Relaxed point defects in ZnMo2O7 (P21)

Each is one defect in a periodic cell, named by the atoms that it adds and removes. Nearby atoms may have rearranged, and its site needn't be the most stable one. Unless it was free, the lattice is the bulk crystal's, which may come from another functional.

Zr in place of one Mo atom (Mo11O42Zn6Zr, charge +1, atomic moments summing to 0.8 μB), loosely relaxed in r2SCAN:
60
Lattice="4.9457 0 8.4462 5.2569 -8.8428 0.6955 10.825 0 -6.3597" pbc="T T T"
O 13.222 -4.485 -4.999
O 15.664 -8.75 -4.61
O 11.816 -2.033 -3.625
Mo 12.773 -3.493 -3.493
Zn 11.365 -0.14 -3.456
O 9.058 -3.571 -3.251
O 11.729 -4.553 -2.596
O 14.187 -3.269 -2.488
O 9.634 -0.047 -2.527
O 9.374 -6.191 -1.659
Zn 9.931 -4.321 -1.633
O 12.3 -8.015 -1.549
Mo 8.64 -7.752 -1.492
O 14.595 -6.271 -1.172
Zn 15.071 -4.384 -1.14
Mo 13.884 -7.838 -0.873
O 17.502 -8.325 -0.8
O 7.976 -3.823 -0.715
O 5.059 -4.546 -0.582
O 7.225 -6.352 0.042
O 10.935 -4.019 0.023
Mo 18.967 -8.068 0.071
Mo 6.757 -4.71 0.113
O 8.815 -8.557 0.2
O 13.84 -3.862 0.259
O 12.549 -6.29 0.64
O 13.716 -0.655 0.615
O 14.099 -8.618 0.842
O 17.054 -4.543 0.773
Mo 12.372 -4.596 0.874
Mo 3.559 -0.172 1.314
O 3.406 -1.873 1.452
O 6.693 -4.207 1.861
Mo 8.726 -0.41 1.891
O 18.866 -7.213 1.956
O 8.053 -2.028 1.995
Mo 13.774 -0.27 2.514
O 12.238 -4.205 2.665
O 10.279 -0.425 2.655
O 10.303 -8.512 2.79
O 7.463 -8.266 2.825
O 13.44 -1.922 3.042
O 12.953 -8.223 3.519
Mo 7.077 -3.296 3.538
O 6.505 -1.747 4.077
O 17.882 -8.23 4.196
O 8.649 -3.687 4.222
O 5.983 -4.349 4.394
Mo 12.492 -3.346 4.377
Zn 11.243 -8.686 4.546
Zn 11.137 -0.074 4.554
O 11.672 -1.926 4.953
O 11.45 -4.601 5.132
Zn 9.634 -4.942 5.329
O 9.447 -8.598 5.431
O 14.595 -8.792 5.992
O 8.446 -6.153 6.145
O 12.027 -7.828 6.173
O 7.213 -3.683 6.822
Zr 8.04 -5.238 8.11

Zr in place of one Mo atom (Mo11O42Zn6Zr, charge +4), loosely relaxed in r2SCAN:
60
Lattice="4.9457 0 8.4462 5.2569 -8.8428 0.6955 10.825 0 -6.3597" pbc="T T T"
O 12.39 -4.253 -5.233
O 15.965 -8.759 -4.338
O 13.195 -8.299 -4.155
Mo 12.655 -3.476 -3.518
O 9.064 -3.716 -3.39
O 11.898 -1.963 -3.194
O 14.271 -3.574 -2.744
O 11.675 -4.567 -2.576
Zn 16.78 -8.841 -2.544
O 9.315 -6.496 -1.875
Zn 9.829 -4.562 -1.758
O 14.95 -8.759 -1.702
Mo 8.677 -8.064 -1.491
O 12.359 -7.904 -1.549
O 14.63 -6.108 -1.298
Zn 14.977 -4.153 -1.062
O 17.541 -8.088 -0.896
Mo 13.929 -7.641 -0.835
O 8.101 -4.164 -0.817
O 5.31 -4.637 -0.628
O 7.221 -6.768 -0.231
O 13.374 -3.559 -0.052
Mo 6.893 -5.087 0.022
O 10.661 -4.344 0.027
O 8.963 -8.753 0.244
O 12.736 -6.191 0.559
O 15.948 -4.454 0.58
Mo 12.218 -4.558 0.79
O 14.159 -8.375 0.945
O 17.887 -6.388 1.285
Mo 3.606 -0.491 1.304
Mo 17.464 -4.724 1.426
O 3.093 -2.139 1.406
O 19.258 -8.714 1.63
O 7.017 -4.687 1.812
Mo 8.779 -0.017 2.005
O 5.176 -0.379 2.104
O 8.429 -1.788 2.199
O 12.125 -4.139 2.6
Mo 14.1 -0.339 2.722
O 7.71 -8.398 2.893
O 13.786 -2.029 2.964
Zr 7.669 -3.389 3.17
O 15.511 -8.51 3.515
O 12.769 -8.037 3.53
O 6.027 -2.139 3.866
O 9.027 -3.934 4.325
Mo 12.438 -3.432 4.322
Zn 11.106 -8.736 4.567
O 6.059 -3.178 4.715
O 11.753 -1.886 4.69
O 4.061 -0.154 4.685
Zn 16.513 -8.793 5.281
O 11.442 -4.517 5.306
O 9.476 -0.251 5.389
O 9.038 -6.412 5.921
Zn 9.577 -4.492 6.015
O 12.086 -8.462 6.174
Mo 8.265 -7.929 6.273
O 7.864 -3.837 6.901

Zr in place of one Mo atom (Mo11O42Zn6Zr, charge +3, atomic moments summing to 0.9 μB), loosely relaxed in r2SCAN:
60
Lattice="4.9457 0 8.4462 5.2569 -8.8428 0.6955 10.825 0 -6.3597" pbc="T T T"
O 15.974 -8.763 -4.271
Mo 12.514 -3.694 -3.603
O 8.945 -3.719 -3.362
O 11.839 -2.146 -3.164
Zn 11.45 -0.222 -3.143
O 14.109 -3.896 -2.969
O 11.556 -4.843 -2.694
O 9.64 -0.007 -2.232
O 9.252 -6.729 -1.914
Zn 9.84 -4.612 -1.824
O 12.298 -7.958 -1.636
O 14.552 -6.204 -1.409
Mo 8.219 -7.923 -1.251
Zn 15.087 -4.184 -1.269
O 17.591 -8.18 -0.896
Mo 13.84 -7.663 -0.837
O 8.108 -4.266 -0.752
O 3.606 -0.06 -0.52
O 5.4 -4.508 -0.356
O 7.133 -6.829 -0.18
O 13.434 -3.651 -0.176
O 10.708 -4.401 -0.045
Mo 6.935 -5.029 0.217
O 15.969 -4.7 0.444
O 12.758 -6.247 0.557
Mo 12.278 -4.583 0.71
O 14.091 -8.404 1.049
O 17.943 -6.554 1.271
O 2.965 -2.322 1.273
Mo 3.568 -0.72 1.263
Mo 17.426 -4.898 1.362
O 19.572 -8.645 1.503
O 7.204 -4.625 1.952
O 5.177 -0.664 2.003
O 7.897 -1.507 2.431
O 12.182 -4.095 2.516
Mo 14.19 -0.282 2.604
Mo 13.79 -8.678 2.793
O 13.792 -1.944 2.841
O 7.747 -8.605 2.882
O 17.131 -4.402 3.108
O 12.522 -7.656 3.402
Zr 7.393 -3.214 3.41
O 15.213 -8.436 3.765
O 18.169 -8.178 4.008
Zn 11.007 -8.591 4.319
Mo 12.393 -3.381 4.258
O 5.853 -3.191 4.359
O 11.786 -1.783 4.573
O 4.121 -0.026 4.562
O 9.057 -2.844 4.774
Zn 16.66 -8.702 5.112
O 11.237 -4.382 5.137
O 8.424 -1.771 5.436
O 9.221 -0.688 5.514
O 8.963 -6.27 5.73
O 12.025 -8.532 6.045
Mo 8.305 -7.845 6.194
Zn 9.599 -4.486 6.205
O 7.857 -3.95 6.952
